Relaxed crystal structures

Ho2Mo2C3 (C2/m), relaxed in r2SCAN:
{"group": "C2/m", "cell": {"a": 11.666, "b": 3.326, "c": 5.689, "beta": 112.28}, "sites": [["Ho", "4i", 0.3898, 0, 0.1751], ["Mo", "4i", 0.157, 0, 0.326], ["C", "2a", 0, 0, 0], ["C", "4i", 0.2485, 0, 0.7338]]}

WMoC2 (Pmm2), relaxed in r2SCAN:
{"group": "Pmm2", "cell": {"a": 2.827, "b": 2.913, "c": 5.043}, "sites": [["W", "1a", 0, 0, 0], ["Mo", "1b", 0, 0.5, 0.4988], ["C", "1c", 0.5, 0, 0.3311], ["C", "1d", 0.5, 0.5, 0.8347]]}

UMoC2 (Pnma), relaxed in r2SCAN:
{"group": "Pnma", "cell": {"a": 5.689, "b": 3.248, "c": 10.977}, "sites": [["U", "4c", 0.0791, 0.25, 0.1421], ["Mo", "4c", 0.4217, 0.25, 0.8986], ["C", "4c", 0.1656, 0.25, 0.7549], ["C", "4c", 0.2474, 0.25, 0.4915]]}

TaMoC (C2/m), relaxed in r2SCAN:
{"group": "C2/m", "cell": {"a": 10.866, "b": 3.084, "c": 5.364, "beta": 118.59}, "sites": [["Ta", "4i", 0.1188, 0, 0.2951], ["Mo", "4i", 0.3681, 0, 0.1965], ["C", "4i", 0.2516, 0, 0.7461]]}

VMoC (P3m1), relaxed in r2SCAN:
{"group": "P3m1", "cell": {"a": 2.97, "c": 4.562}, "sites": [["V", "1a", 0, 0, 0], ["Mo", "1b", "1/3", "2/3", 0.4963], ["C", "1c", "2/3", "1/3", 0.766]]}

Ce2Mo2C3 (C2/m), relaxed in r2SCAN:
{"group": "C2/m", "cell": {"a": 12.16, "b": 3.352, "c": 5.765, "beta": 115.28}, "sites": [["Ce", "4i", 0.3964, 0, 0.196], ["Mo", "4i", 0.1592, 0, 0.3244], ["C", "2a", 0, 0, 0], ["C", "4i", 0.2524, 0, 0.7387]]}

Sm2Mo2C3 (C2/m), relaxed in r2SCAN:
{"group": "C2/m", "cell": {"a": 12.035, "b": 3.396, "c": 5.829, "beta": 114.37}, "sites": [["Sm", "4i", 0.3922, 0, 0.183], ["Mo", "4i", 0.1593, 0, 0.3229], ["C", "2a", 0, 0, 0], ["C", "4i", 0.2508, 0, 0.7267]]}

Pr2Mo2C3 (P21/c), relaxed in r2SCAN:
{"group": "P2_1/c", "cell": {"a": 5.99, "b": 6.707, "c": 12.087, "beta": 112.03}, "sites": [["Pr", "4e", 0.185, 0.217, 0.0905], ["Pr", "4e", 0.2287, 0.0013, 0.3633], ["Mo", "4e", 0.32, 0.0052, 0.8809], ["Mo", "4e", 0.323, 0.7451, 0.1584], ["C", "4e", 0.0045, 0.1271, 0.859], ["C", "4e", 0.4377, 0.7159, 0.5114], ["C", "4e", 0.4659, 0.0126, 0.748]]}

Sm2Mo2C3 (P21/c), relaxed in r2SCAN:
{"group": "P2_1/c", "cell": {"a": 5.985, "b": 6.585, "c": 11.825, "beta": 112.2}, "sites": [["Sm", "4e", 0.1932, 0.2161, 0.0908], ["Sm", "4e", 0.2313, -0.0007, 0.3626], ["Mo", "4e", 0.3161, 0.0039, 0.8798], ["Mo", "4e", 0.321, 0.7415, 0.1537], ["C", "4e", 0.0015, 0.1254, 0.8613], ["C", "4e", 0.4538, 0.7248, 0.5088], ["C", "4e", 0.4698, 0.0158, 0.7474]]}

ThMoC2 (Pnma), no spin, relaxed in r2SCAN:
{"group": "Pnma", "cell": {"a": 5.882, "b": 3.497, "c": 11.06}, "sites": [["Th", "4c", 0.0839, 0.25, 0.1409], ["Mo", "4c", 0.4168, 0.25, 0.8953], ["C", "4c", 0.1633, 0.25, 0.751], ["C", "4c", 0.2129, 0.25, 0.4802]]}

Mo2Cr3C2 (C2/m), relaxed in r2SCAN:
{"group": "C2/m", "cell": {"a": 8.468, "b": 2.852, "c": 6.698, "beta": 114.85}, "sites": [["Mo", "4i", 0.3375, 0, 0.2093], ["Cr", "2a", 0, 0, 0], ["Cr", "4i", 0.125, 0, 0.4391], ["C", "4i", 0.3591, 0, 0.7624]]}

Mo2BC (Cmcm), relaxed in r2SCAN:
{"group": "Cmcm", "cell": {"a": 3.098, "b": 17.408, "c": 3.065}, "sites": [["Mo", "4c", 0, 0.0718, 0.25], ["Mo", "4c", 0, 0.3153, 0.25], ["B", "4c", 0, 0.4716, 0.25], ["C", "4c", 0, 0.1914, 0.25]]}

TiMoC2 (R-3m), relaxed in r2SCAN:
{"group": "R-3m", "cell": {"a": 3.052, "c": 15.125}, "sites": [["Ti", "3a", 0, 0, 0], ["Mo", "3b", 0, 0, 0.5], ["C", "6c", 0, 0, 0.2511]]}
